Relaxed structures: Fm-3m Al(100) on R-3m RbTbSe2(10-14)

20 cells of Al(100) on 4 of RbTbSe2(10-14), with [015] along [3-2-1-1]; the film is strained by +0.5% and −1.6% in the plane and +0.8% along its normal. The learned potential PET-MAD placed the film on the substrate, for up to three pairs of terminations. DFT then relaxed up to 6 Å on each side of the interface, with the rest of the substrate held and the rest of the film rigid, and the same atoms of each slab alone.

The interface (Al120Rb24Se48Tb24), relaxed in r2SCAN+rVV10:
216
Lattice="4.2151 9.2788 0 -12.6452 9.2788 0 0 0 43.2" pbc="T T F"
Se 0.002 2.417 7.122
Rb -10.532 8.933 7.115
Rb -6.317 8.933 7.115
Rb -2.102 8.933 7.115
Rb 2.113 8.933 7.115
Se -8.428 11.695 7.122
Se -4.213 11.695 7.122
Se 0.002 11.695 7.122
Tb -2.109 4.225 7.601
Se -8.43 6.226 7.567
Se -4.215 6.226 7.567
Se 0 6.226 7.567
Tb -10.539 13.504 7.601
Tb -6.324 13.504 7.601
Tb -2.109 13.504 7.601
Se -8.43 15.504 7.567
Rb 0.001 1.586 10.43
Se -2.108 4.298 10.358
Tb -8.432 6.304 10.447
Tb -4.217 6.304 10.447
Tb -0.002 6.304 10.447
Rb -8.429 10.864 10.43
Rb -4.214 10.864 10.43
Rb 0.001 10.864 10.43
Se -10.538 13.577 10.358
Se -6.323 13.577 10.358
Se -2.108 13.577 10.358
Tb -8.432 15.583 10.447
Se -10.539 8.229 10.658
Se -6.324 8.229 10.658
Se -2.109 8.229 10.658
Se 2.106 8.229 10.658
Se -8.43 6.204 13.354
Se -4.215 6.204 13.354
Se 0 6.203 13.354
Se -8.43 15.482 13.354
Rb -2.108 3.535 13.569
Tb -10.538 8.174 13.569
Tb -6.323 8.174 13.569
Tb -2.107 8.174 13.569
Tb 2.108 8.174 13.569
Rb -10.538 12.813 13.569
Rb -6.323 12.813 13.569
Rb -2.108 12.813 13.569
Se 0 0.866 13.784
Se -8.43 10.145 13.784
Se -4.215 10.145 13.784
Se 0 10.144 13.784
Se -10.538 8.118 16.462
Se -6.323 8.118 16.462
Se -2.108 8.118 16.462
Se 2.107 8.118 16.462
Tb 0 0.81 16.677
Rb -4.215 5.449 16.677
Rb 0 5.449 16.677
Tb -8.43 10.089 16.677
Tb -4.215 10.089 16.677
Tb 0 10.089 16.677
Rb -8.43 14.728 16.677
Rb -4.215 14.728 16.677
Se -2.108 2.78 16.892
Se -10.538 12.059 16.892
Se -6.323 12.059 16.892
Se -2.108 12.059 16.892
Se 0.003 0.734 19.544
Se -4.22 10.009 19.545
Se 0.006 10.016 19.547
Se -8.43 10.004 19.554
Tb -2.108 2.707 19.766
Rb -6.32 7.326 19.812
Rb -2.115 7.355 19.776
Rb 2.123 7.356 19.779
Tb -10.539 11.976 19.759
Tb -6.314 11.972 19.764
Tb -2.107 11.988 19.782
Rb -6.326 16.606 19.823
Se -4.209 4.671 20.013
Se 0.009 4.698 19.987
Se -8.423 13.943 19.985
Se -4.224 13.945 20.072
Se -2.05 2.623 22.619
Se -10.565 11.902 22.603
Se -2.087 11.85 22.613
Se -6.359 11.82 22.654
Tb 0.021 4.588 22.822
Rb -8.466 9.202 22.839
Rb -4.226 9.234 22.817
Rb 0.046 9.248 22.825
Rb -12.609 9.267 22.823
Tb -8.468 13.789 22.825
Tb -4.185 4.499 22.886
Tb -4.207 13.738 22.966
Se -6.279 6.446 23.148
Se -2.121 6.533 23.076
Se 2.174 6.578 23.12
Se -6.359 15.666 23.179
Al -5.5 6.236 25.65
Al -2.732 6.54 25.601
Al -6.325 11.842 25.622
Al 2.693 7.397 25.661
Al -6.686 14.636 25.661
Al -2.304 3.742 25.963
Al 2.356 10.198 26.022
Al -8.994 11.183 26.03
Al -3.6 12.127 25.965
Al -0.829 12.67 25.975
Al -9.364 13.929 26.031
Al 0.439 4.274 26.054
Al -0.034 7.082 26.083
Al -5.938 9.045 26.062
Al -3.115 9.343 26.101
Al -0.407 9.863 26.146
Al -11.757 10.794 26.051
Al -3.986 14.926 26.072
Al -7.22 17.352 26.063
Al -8.661 8.442 26.164
Al -8.309 15.634 27.946
Al -0.725 2.651 28.034
Al -3.893 4.992 27.959
Al -1.173 5.434 27.985
Al 1.614 5.899 27.973
Al -7.017 7.27 27.997
Al -4.305 7.724 27.961
Al -4.742 10.558 28.022
Al -1.998 11.029 28.043
Al 0.758 11.475 28.038
Al -10.614 12.385 28.04
Al -7.843 12.852 28.007
Al -5.156 13.302 27.984
Al -2.396 13.789 27.989
Al -5.591 16.087 28.015
Al -1.58 8.207 28.068
Al 1.193 8.67 28.055
Al 3.898 9.136 28.071
Al -10.216 9.62 28.099
Al -7.466 10.088 28.084
Al -2.307 3.824 30.014
Al 0.429 4.285 30.014
Al -5.465 6.117 30.004
Al -2.731 6.596 30.008
Al 0.024 7.042 30.029
Al 2.768 7.504 30.016
Al -8.611 8.434 30.025
Al -5.871 8.895 30.034
Al -3.157 9.387 30.027
Al -0.408 9.824 30.028
Al 2.322 10.303 30.044
Al -11.799 10.774 30.041
Al -9.045 11.239 30.043
Al -6.296 11.698 30.035
Al -3.567 12.189 30.022
Al -0.818 12.631 30.023
Al -9.465 14.011 30.013
Al -6.741 14.486 29.999
Al -3.993 14.94 30.015
Al -7.143 17.262 30.038
Al -0.721 2.649 32.009
Al -3.883 4.969 32.009
Al -1.143 5.433 32.009
Al 1.597 5.897 32.009
Al -7.044 7.288 32.009
Al -4.304 7.752 32.009
Al -1.564 8.216 32.009
Al 1.175 8.68 32.009
Al 3.915 9.144 32.009
Al -10.205 9.608 32.009
Al -7.465 10.072 32.009
Al -4.726 10.536 32.009
Al -1.986 11 32.009
Al 0.754 11.464 32.009
Al -10.627 12.392 32.009
Al -7.887 12.856 32.009
Al -5.147 13.32 32.009
Al -2.407 13.784 32.009
Al -8.308 15.639 32.009
Al -5.569 16.103 32.009
Al -2.305 3.808 34.032
Al 0.435 4.272 34.032
Al -5.466 6.128 34.032
Al -2.726 6.591 34.032
Al 0.013 7.055 34.032
Al 2.753 7.519 34.032
Al -8.627 8.447 34.032
Al -5.888 8.911 34.032
Al -3.148 9.375 34.032
Al -0.408 9.839 34.032
Al 2.332 10.303 34.032
Al -11.789 10.767 34.032
Al -9.049 11.231 34.032
Al -6.309 11.695 34.032
Al -3.569 12.159 34.032
Al -0.83 12.623 34.032
Al -9.47 14.014 34.032
Al -6.731 14.478 34.032
Al -3.991 14.942 34.032
Al -7.152 17.262 34.032
Al -0.724 2.647 36.071
Al -3.885 4.967 36.071
Al -1.145 5.431 36.071
Al 1.595 5.894 36.071
Al -7.046 7.286 36.071
Al -4.306 7.75 36.071
Al -1.567 8.214 36.071
Al 1.173 8.678 36.071
Al 3.913 9.142 36.071
Al -10.207 9.606 36.071
Al -7.468 10.07 36.071
Al -4.728 10.534 36.071
Al -1.988 10.998 36.071
Al 0.752 11.462 36.071
Al -10.629 12.39 36.071
Al -7.889 12.854 36.071
Al -5.149 13.318 36.071
Al -2.41 13.781 36.071
Al -8.311 15.637 36.071
Al -5.571 16.101 36.071

The strained slab of Fm-3m Al(100) alone (Al120), relaxed in r2SCAN+rVV10:
120
Lattice="4.2151 9.2788 0 -12.6452 9.2788 0 0 0 24" pbc="T T F"
Al -2.296 3.802 6.997
Al 0.443 4.266 6.997
Al -5.458 6.122 6.997
Al -2.718 6.586 6.997
Al 0.022 7.05 6.997
Al 2.762 7.513 6.997
Al -8.619 8.441 6.997
Al -5.879 8.905 6.997
Al -3.14 9.369 6.997
Al -0.4 9.833 6.997
Al 2.34 10.297 6.997
Al -11.78 10.761 6.997
Al -9.041 11.225 6.997
Al -6.301 11.689 6.997
Al -3.561 12.153 6.997
Al -0.821 12.617 6.997
Al -9.462 14.009 6.997
Al -6.722 14.472 6.997
Al -3.983 14.937 6.997
Al -7.144 17.256 6.997
Al -0.716 2.642 9.034
Al -3.877 4.962 9.034
Al -1.137 5.426 9.034
Al 1.603 5.89 9.034
Al -7.038 7.282 9.034
Al -4.299 7.745 9.034
Al -1.559 8.21 9.034
Al 1.181 8.673 9.034
Al 3.921 9.137 9.034
Al -10.2 9.601 9.034
Al -7.46 10.065 9.034
Al -4.72 10.529 9.034
Al -1.98 10.993 9.034
Al 0.759 11.457 9.034
Al -10.621 12.385 9.034
Al -7.881 12.849 9.034
Al -5.142 13.313 9.034
Al -2.402 13.777 9.034
Al -8.303 15.633 9.034
Al -5.563 16.096 9.034
Al -2.296 3.802 11.033
Al 0.444 4.266 11.033
Al -5.457 6.122 11.033
Al -2.718 6.586 11.033
Al 0.022 7.05 11.033
Al 2.762 7.514 11.033
Al -8.619 8.442 11.033
Al -5.879 8.905 11.033
Al -3.139 9.37 11.033
Al -0.399 9.833 11.033
Al 2.34 10.297 11.033
Al -11.78 10.761 11.033
Al -9.04 11.225 11.033
Al -6.301 11.689 11.033
Al -3.561 12.153 11.033
Al -0.821 12.617 11.033
Al -9.462 14.009 11.033
Al -6.722 14.473 11.033
Al -3.982 14.937 11.033
Al -7.144 17.256 11.033
Al -0.715 2.642 13.013
Al -3.877 4.962 13.013
Al -1.137 5.426 13.013
Al 1.603 5.89 13.013
Al -7.038 7.282 13.013
Al -4.298 7.746 13.013
Al -1.558 8.21 13.013
Al 1.181 8.674 13.013
Al 3.921 9.138 13.013
Al -10.199 9.602 13.013
Al -7.46 10.066 13.013
Al -4.72 10.53 13.013
Al -1.98 10.993 13.013
Al 0.76 11.457 13.013
Al -10.621 12.385 13.013
Al -7.881 12.849 13.013
Al -5.141 13.313 13.013
Al -2.401 13.777 13.013
Al -8.303 15.633 13.013
Al -5.563 16.097 13.013
Al -2.299 3.801 15.036
Al 0.441 4.265 15.036
Al -5.46 6.121 15.036
Al -2.721 6.585 15.036
Al 0.019 7.049 15.036
Al 2.759 7.513 15.036
Al -8.621 8.441 15.036
Al -5.882 8.905 15.036
Al -3.142 9.368 15.036
Al -0.402 9.832 15.036
Al 2.338 10.296 15.036
Al -11.783 10.76 15.036
Al -9.043 11.224 15.036
Al -6.303 11.688 15.036
Al -3.563 12.152 15.036
Al -0.824 12.616 15.036
Al -9.465 14.008 15.036
Al -6.725 14.472 15.036
Al -3.985 14.936 15.036
Al -7.146 17.256 15.036
Al -0.718 2.64 17.075
Al -3.879 4.96 17.075
Al -1.139 5.424 17.075
Al 1.601 5.888 17.075
Al -7.04 7.28 17.075
Al -4.3 7.744 17.075
Al -1.561 8.208 17.075
Al 1.179 8.671 17.075
Al 3.919 9.135 17.075
Al -10.201 9.599 17.075
Al -7.462 10.063 17.075
Al -4.722 10.527 17.075
Al -1.982 10.991 17.075
Al 0.758 11.455 17.075
Al -10.623 12.383 17.075
Al -7.883 12.847 17.075
Al -5.143 13.311 17.075
Al -2.404 13.775 17.075
Al -8.305 15.631 17.075
Al -5.565 16.095 17.075
